Relaxed structures from a DFT study of a proton bound to O at the head-to-tail 90° domain wall on (011) in polar orthorhombic (Pca21) HfO2

They can include metastable forms and reference structures, such as a clean host or a free molecule. Learned potentials proposed many of the starting structures, and made any amorphous part.

The defect with the wall at one place (HHf88O176, charge +1), relaxed in r2SCAN+rVV10:
265
Lattice="7.1141 5.2312 0 0 10.4624 0 3.5564 -0.0795 39.3342" pbc="T T T"
O 1.44 3.372 0.298
O 1.441 8.603 0.298
O 4.869 3.718 0.77
O 1.587 6.058 0.812
O 4.868 8.949 0.77
O 1.587 11.289 0.812
Hf 6.685 7.941 0.861
Hf 6.685 13.172 0.862
Hf 3.164 2.465 0.952
O 5.04 6.353 0.999
Hf 3.164 7.696 0.952
O 5.04 11.584 0.999
O 6.785 9.672 2.135
O 6.785 14.903 2.134
O 2.954 4.051 2.504
O 2.954 9.283 2.504
Hf 4.838 5.03 2.616
O 7.154 7.086 2.62
Hf 4.838 10.261 2.616
O 7.154 12.317 2.62
Hf 1.331 5.388 2.767
O 3.193 6.651 2.764
Hf 1.331 10.62 2.767
O 3.193 11.882 2.764
O 4.957 8.531 3.873
O 4.957 13.763 3.873
O 1.151 3.792 4.346
O 1.151 9.023 4.346
Hf 3.003 2.76 4.406
O 5.429 5.909 4.353
Hf 3.003 7.992 4.406
O 5.428 11.14 4.354
O 1.426 1.19 4.618
O 1.426 6.421 4.619
Hf 6.654 7.66 4.556
Hf 6.653 12.891 4.556
O 3.179 4.5 5.636
O 3.178 9.731 5.637
O 3.67 7.128 6.123
O 6.46 9.225 6.131
O 3.67 12.359 6.123
O 6.459 14.455 6.131
Hf 1.204 5.034 6.194
Hf 1.203 10.264 6.193
Hf 4.87 5.374 6.315
Hf 4.87 10.604 6.317
O 6.74 6.602 6.403
O 6.74 11.833 6.404
O 1.391 3.287 7.416
O 1.391 8.518 7.418
O 4.668 3.804 7.912
O 1.895 5.894 7.907
O 4.67 9.035 7.912
O 1.895 11.125 7.906
Hf 6.524 7.987 7.977
Hf 6.523 13.217 7.977
Hf 3.085 2.417 8.095
Hf 3.086 7.65 8.095
O 4.95 6.42 8.182
O 4.949 11.651 8.183
O 6.718 4.502 9.195
O 6.719 9.732 9.198
O 2.881 3.979 9.695
Hf 4.732 5.032 9.746
O 7.223 7.124 9.688
O 2.885 9.212 9.695
O 7.216 12.352 9.688
Hf 4.735 10.265 9.755
Hf 1.3 5.369 9.874
Hf 1.301 10.598 9.871
O 3.166 6.597 9.965
O 3.166 11.829 9.965
O 4.932 3.289 10.984
O 4.934 8.514 10.981
Hf 2.949 2.745 11.534
O 1.098 3.802 11.478
O 5.433 5.895 11.461
Hf 2.95 7.976 11.535
O 1.098 9.025 11.469
O 5.431 11.121 11.472
O 1.378 1.179 11.744
O 1.377 6.413 11.745
Hf 6.632 7.652 11.653
Hf 6.624 12.872 11.654
O 3.143 4.489 12.772
O 3.147 9.713 12.771
O 3.647 1.878 13.245
O 6.437 3.975 13.259
O 3.631 7.112 13.257
O 6.429 9.219 13.264
Hf 8.28 10.268 13.317
Hf 8.276 15.483 13.301
Hf 4.848 5.359 13.404
Hf 4.839 10.586 13.442
O 6.699 6.598 13.521
O 6.703 11.822 13.528
O 1.339 3.289 14.538
O 1.36 8.512 14.568
O 1.835 0.649 15.013
O 4.672 3.762 15.014
O 1.827 5.898 15.06
Hf 6.499 7.951 15.099
O 4.676 9.007 15.056
Hf 6.509 13.17 15.106
Hf 3.03 2.4 15.203
Hf 3.058 7.639 15.231
O 4.913 6.383 15.289
O 4.918 11.607 15.326
O 6.674 4.406 16.452
O 6.673 9.616 16.582
O 2.853 3.947 16.715
Hf 4.635 4.97 16.781
O 7.205 7.086 16.782
O 2.884 9.181 16.807
O 7.147 12.276 16.821
Hf 4.678 10.252 16.918
Hf 8.388 5.336 16.988
Hf 8.404 10.553 17.038
O 3.063 1.354 17.052
O 3.148 6.548 17.132
O 4.867 3.36 18.154
O 4.864 8.527 18.221
O 5.387 5.945 18.513
O 5.015 11.297 18.639
O 8.396 14.182 18.636
Hf 2.979 7.86 18.749
Hf 6.712 7.86 18.74
O 8.521 8.931 18.667
Hf 3.093 2.513 18.764
H 6.08 5.295 18.824
Hf 6.646 13.013 18.756
O 8.374 6.321 18.861
O 8.383 11.572 18.89
O 6.568 4.372 20.036
O 6.633 9.589 20.061
O 3.342 4.131 20.335
O 3.282 9.389 20.294
Hf 8.505 5.055 20.514
O 3.305 6.743 20.485
O 6.336 7.001 20.546
Hf 8.53 10.238 20.507
O 3.19 1.492 20.565
Hf 4.97 10.609 20.642
O 6.336 12.238 20.564
Hf 4.939 5.388 20.776
O 8.467 13.749 21.706
O 8.486 8.514 21.753
O 5.164 3.787 22.218
O 5.133 8.998 22.183
O 8.106 11.168 22.241
Hf 3.305 2.742 22.303
O 8.041 5.916 22.259
Hf 3.279 7.987 22.287
O 4.869 6.418 22.548
Hf 6.775 7.663 22.464
O 4.891 11.638 22.499
Hf 6.786 12.872 22.476
O 3.155 4.489 23.511
O 3.132 9.72 23.489
O 2.665 1.883 24.007
O 6.99 3.981 23.998
O 2.653 7.131 24.006
O 6.977 9.228 23.98
Hf 5.12 5.011 24.13
Hf 5.103 10.248 24.09
Hf 8.573 5.368 24.24
Hf 8.584 10.596 24.231
O 6.708 6.588 24.291
O 6.709 11.81 24.287
O 4.942 3.259 25.282
O 4.936 8.497 25.271
O 4.421 5.883 25.795
O 8.778 9.03 25.778
O 4.422 11.109 25.782
O 8.782 14.265 25.786
Hf 6.915 7.985 25.881
Hf 6.925 13.207 25.885
Hf 3.243 2.408 26.01
Hf 3.245 7.646 26.009
O 8.501 6.426 26.079
O 8.505 11.653 26.074
O 6.721 4.508 27.042
O 6.724 9.74 27.047
O 3.459 3.966 27.562
O 6.213 7.12 27.563
O 3.459 9.198 27.564
O 6.215 12.348 27.565
Hf 8.711 5.022 27.659
Hf 8.713 10.253 27.658
Hf 5.033 5.361 27.792
Hf 5.033 10.591 27.785
O 3.176 1.347 27.857
O 3.174 6.579 27.86
O 8.512 8.492 28.825
O 8.51 13.724 28.825
O 5.249 3.8 29.342
O 7.999 5.878 29.345
O 5.249 9.031 29.342
O 8.001 11.109 29.345
Hf 3.388 2.744 29.437
Hf 3.387 7.975 29.437
O 4.966 6.419 29.638
Hf 6.823 7.638 29.564
O 4.965 11.649 29.636
Hf 6.823 12.867 29.565
O 3.188 4.5 30.607
O 3.187 9.732 30.607
O 7.034 3.963 31.126
O 9.793 7.114 31.123
O 7.034 9.195 31.125
O 9.793 12.345 31.124
Hf 5.177 5.02 31.214
Hf 5.176 10.251 31.212
Hf 8.612 5.356 31.34
Hf 8.613 10.586 31.34
O 6.754 6.576 31.417
O 6.754 11.806 31.416
O 4.98 3.265 32.4
O 4.98 8.497 32.4
O 4.472 5.876 32.903
O 8.816 9.022 32.899
O 4.472 11.107 32.902
O 8.816 14.253 32.899
Hf 6.965 7.965 32.994
Hf 6.966 13.196 32.994
Hf 3.288 2.408 33.12
Hf 3.288 7.639 33.12
O 8.544 6.41 33.195
O 8.544 11.641 33.195
O 6.773 4.462 34.231
O 6.773 9.693 34.231
O 3.477 3.967 34.681
O 6.269 7.087 34.68
O 3.477 9.198 34.681
O 6.269 12.318 34.68
Hf 8.759 5.024 34.773
Hf 8.759 10.255 34.773
Hf 5.065 5.333 34.9
Hf 5.065 10.565 34.9
O 3.237 1.354 34.967
O 3.237 6.586 34.967
O 8.585 8.528 36.018
O 8.584 13.759 36.018
O 5.182 3.741 36.468
O 8.153 5.933 36.46
O 5.182 8.972 36.468
O 8.154 11.165 36.46
Hf 3.401 2.681 36.584
Hf 3.4 7.912 36.584
Hf 6.855 7.671 36.655
Hf 6.855 12.903 36.655
O 5.009 6.35 36.758
O 5.009 11.581 36.758
O 10.323 9.57 38.032
O 10.323 14.801 38.031
O 6.989 4.047 38.11
O 6.99 9.278 38.11
O 9.954 6.979 38.302
O 9.954 12.21 38.302
Hf 5.215 5.01 38.366
Hf 5.215 10.241 38.366
Hf 8.593 5.315 38.465
O 6.884 6.662 38.459
Hf 8.593 10.546 38.465
O 6.884 11.893 38.459

The defect with the wall at one place (HHf88O176, charge +1), relaxed in r2SCAN+rVV10:
265
Lattice="7.1141 5.2312 0 0 10.4624 0 3.5564 -0.0795 39.3342" pbc="T T T"
O 1.427 3.367 0.302
O 1.427 8.598 0.302
O 4.854 3.72 0.772
O 1.582 6.052 0.817
O 4.854 8.951 0.773
O 1.582 11.283 0.817
Hf 6.669 7.944 0.864
Hf 6.669 13.175 0.864
Hf 3.152 2.463 0.957
O 5.026 6.355 1.004
Hf 3.152 7.695 0.957
O 5.026 11.586 1.004
O 6.772 9.676 2.134
O 6.772 14.907 2.134
O 2.942 4.052 2.506
O 2.942 9.283 2.506
Hf 4.825 5.031 2.62
O 7.145 7.09 2.62
Hf 4.826 10.263 2.62
O 7.145 12.321 2.62
Hf 1.319 5.39 2.77
O 3.181 6.651 2.768
Hf 1.319 10.621 2.77
O 3.181 11.882 2.768
O 4.947 8.533 3.872
O 4.947 13.764 3.872
O 1.14 3.797 4.346
O 1.14 9.028 4.346
Hf 2.992 2.764 4.407
O 5.422 5.911 4.353
Hf 2.991 7.996 4.407
O 5.422 11.142 4.354
O 1.416 1.196 4.62
O 1.416 6.427 4.62
Hf 6.644 7.664 4.556
Hf 6.644 12.895 4.556
O 3.17 4.508 5.632
O 3.17 9.738 5.633
O 3.664 7.134 6.121
O 6.45 9.229 6.129
O 3.664 12.365 6.121
O 6.45 14.46 6.129
Hf 1.195 5.039 6.193
Hf 1.194 10.27 6.193
Hf 4.861 5.379 6.314
Hf 4.86 10.61 6.316
O 6.732 6.606 6.403
O 6.732 11.837 6.403
O 1.384 3.291 7.41
O 1.384 8.522 7.412
O 4.66 3.812 7.908
O 1.891 5.9 7.904
O 4.66 9.044 7.91
O 1.892 11.13 7.902
Hf 6.515 7.995 7.973
Hf 6.515 13.224 7.974
Hf 3.078 2.424 8.092
Hf 3.079 7.657 8.092
O 4.943 6.429 8.18
O 4.944 11.66 8.181
O 6.713 4.513 9.185
O 6.714 9.744 9.189
O 2.873 3.985 9.688
Hf 4.724 5.037 9.74
O 7.224 7.136 9.68
O 2.874 9.22 9.689
Hf 4.728 10.272 9.749
O 7.217 12.364 9.684
Hf 1.295 5.378 9.87
Hf 1.294 10.609 9.867
O 3.16 6.604 9.962
O 3.162 11.836 9.961
O 4.93 3.293 10.97
O 4.929 8.522 10.968
O 5.439 5.903 11.449
Hf 2.944 2.756 11.527
O 1.091 3.814 11.469
Hf 2.941 7.993 11.524
O 1.087 9.043 11.468
O 5.433 11.13 11.465
Hf 6.628 7.662 11.645
Hf 6.622 12.881 11.649
O 1.376 1.193 11.738
O 1.373 6.426 11.741
O 3.143 4.512 12.735
O 3.143 9.738 12.752
O 3.648 1.894 13.241
O 3.641 7.133 13.237
O 6.42 3.984 13.25
O 6.421 9.22 13.251
Hf 8.275 10.27 13.306
Hf 8.269 15.497 13.297
Hf 4.84 5.381 13.386
Hf 4.84 10.601 13.428
O 6.707 6.605 13.512
O 6.707 11.832 13.526
O 1.36 3.28 14.509
O 1.361 8.514 14.532
O 1.858 0.653 15.021
O 4.622 3.797 15.004
O 1.876 5.891 15.031
O 4.642 9.028 15.035
Hf 6.498 7.98 15.087
Hf 6.496 13.214 15.088
Hf 3.037 2.389 15.202
Hf 3.056 7.652 15.208
O 4.914 6.415 15.271
O 4.916 11.643 15.307
O 6.673 4.51 16.308
O 6.691 9.723 16.332
Hf 4.629 4.991 16.743
O 2.822 3.952 16.775
O 7.2 7.136 16.804
O 2.857 9.201 16.817
O 7.194 12.352 16.797
Hf 4.703 10.257 16.873
Hf 8.385 5.375 16.986
Hf 8.378 10.61 16.993
O 3.13 1.355 17.091
O 3.166 6.571 17.105
O 4.906 3.309 18.064
O 4.904 8.476 18.114
O 5.473 5.829 18.538
O 8.227 9.055 18.59
O 5.392 11.126 18.578
O 8.169 14.281 18.571
Hf 2.946 2.747 18.665
H 6.094 5.101 18.723
Hf 2.905 7.989 18.67
Hf 6.652 7.75 18.794
Hf 6.592 12.869 18.776
O 8.44 6.431 18.869
O 8.455 11.666 18.861
O 3.133 4.482 19.936
O 3.107 9.707 19.933
O 6.389 4.061 20.301
O 3.604 1.872 20.363
O 3.612 7.09 20.355
O 6.443 9.271 20.351
Hf 8.259 5.07 20.466
Hf 8.27 10.312 20.466
O 6.593 6.648 20.615
Hf 4.827 10.594 20.585
O 6.642 11.877 20.638
Hf 4.784 5.366 20.704
O 8.423 8.574 21.694
O 8.401 13.801 21.684
O 8.797 6.008 22.145
O 4.735 8.993 22.129
O 8.835 11.23 22.149
O 4.733 3.77 22.152
Hf 3.036 2.485 22.344
Hf 3.034 7.736 22.348
Hf 6.516 7.95 22.278
Hf 6.507 13.164 22.289
O 4.875 11.613 22.437
O 4.868 6.394 22.487
O 2.914 4.131 23.746
O 6.692 4.377 23.717
O 2.905 9.373 23.721
O 6.697 9.613 23.708
O 7.034 7.015 24.004
O 7.028 12.24 24.001
O 2.99 1.504 24.141
Hf 4.694 5.041 24.094
O 2.976 6.751 24.149
Hf 4.692 10.281 24.058
Hf 8.416 5.374 24.176
Hf 8.425 10.599 24.177
O 4.9 3.314 25.304
O 4.894 8.551 25.292
O 4.698 6.004 25.849
O 8.606 8.936 25.763
O 4.698 11.226 25.837
O 8.611 14.169 25.759
Hf 6.779 7.933 25.892
Hf 6.787 13.161 25.896
Hf 3.179 2.411 26.006
O 8.423 6.343 26.036
Hf 3.18 7.647 26.01
O 8.419 11.574 26.038
O 6.678 4.432 27.122
O 6.677 9.662 27.124
O 3.4 4.003 27.516
O 3.399 9.235 27.519
O 6.278 7.069 27.628
O 6.277 12.301 27.628
Hf 8.63 4.997 27.653
Hf 8.63 10.226 27.653
O 3.15 1.365 27.809
Hf 5.015 5.354 27.816
O 3.15 6.595 27.812
Hf 5.014 10.585 27.808
O 8.5 8.488 28.865
O 8.499 13.719 28.863
Hf 3.347 2.732 29.443
O 5.204 3.769 29.353
O 8.013 5.872 29.365
Hf 3.346 7.964 29.444
O 5.203 9 29.352
O 8.012 11.102 29.365
O 4.931 6.403 29.648
Hf 6.806 7.63 29.588
O 4.93 11.634 29.645
Hf 6.806 12.859 29.589
O 3.169 4.481 30.629
O 3.167 9.712 30.629
O 7.007 3.96 31.137
O 9.785 7.1 31.135
O 7.007 9.192 31.137
O 9.784 12.331 31.135
Hf 5.148 5.006 31.227
Hf 5.147 10.237 31.225
Hf 8.594 5.343 31.353
O 6.733 6.565 31.427
Hf 8.594 10.574 31.352
O 6.732 11.796 31.427
O 4.963 3.256 32.419
O 4.963 8.488 32.419
O 4.455 5.867 32.915
O 8.795 9.009 32.909
O 4.455 11.097 32.914
O 8.795 14.24 32.909
Hf 6.945 7.956 33.006
Hf 6.945 13.186 33.006
Hf 3.27 2.399 33.132
Hf 3.27 7.63 33.132
O 8.526 6.4 33.204
O 8.526 11.631 33.204
O 6.756 4.452 34.244
O 6.756 9.684 34.245
O 3.458 3.959 34.69
O 6.253 7.076 34.69
O 3.458 9.191 34.69
O 6.253 12.308 34.69
Hf 8.741 5.016 34.783
Hf 8.741 10.247 34.782
Hf 5.048 5.324 34.91
Hf 5.048 10.556 34.91
O 3.22 1.346 34.977
O 3.22 6.578 34.977
O 8.569 8.521 36.028
O 8.569 13.752 36.028
O 5.165 3.734 36.475
O 8.138 5.928 36.468
O 5.165 8.966 36.475
O 8.138 11.159 36.468
Hf 3.385 2.674 36.592
Hf 3.385 7.905 36.592
Hf 6.839 7.666 36.663
Hf 6.839 12.897 36.663
O 4.993 6.343 36.766
O 4.993 11.575 36.766
O 10.307 9.562 38.042
O 10.307 14.793 38.042
O 6.974 4.044 38.115
O 6.974 9.275 38.115
O 9.943 6.971 38.309
O 9.943 12.202 38.309
Hf 5.2 5.005 38.373
Hf 5.199 10.236 38.373
Hf 8.578 5.311 38.473
O 6.872 6.66 38.465
Hf 8.578 10.542 38.473
O 6.872 11.891 38.465
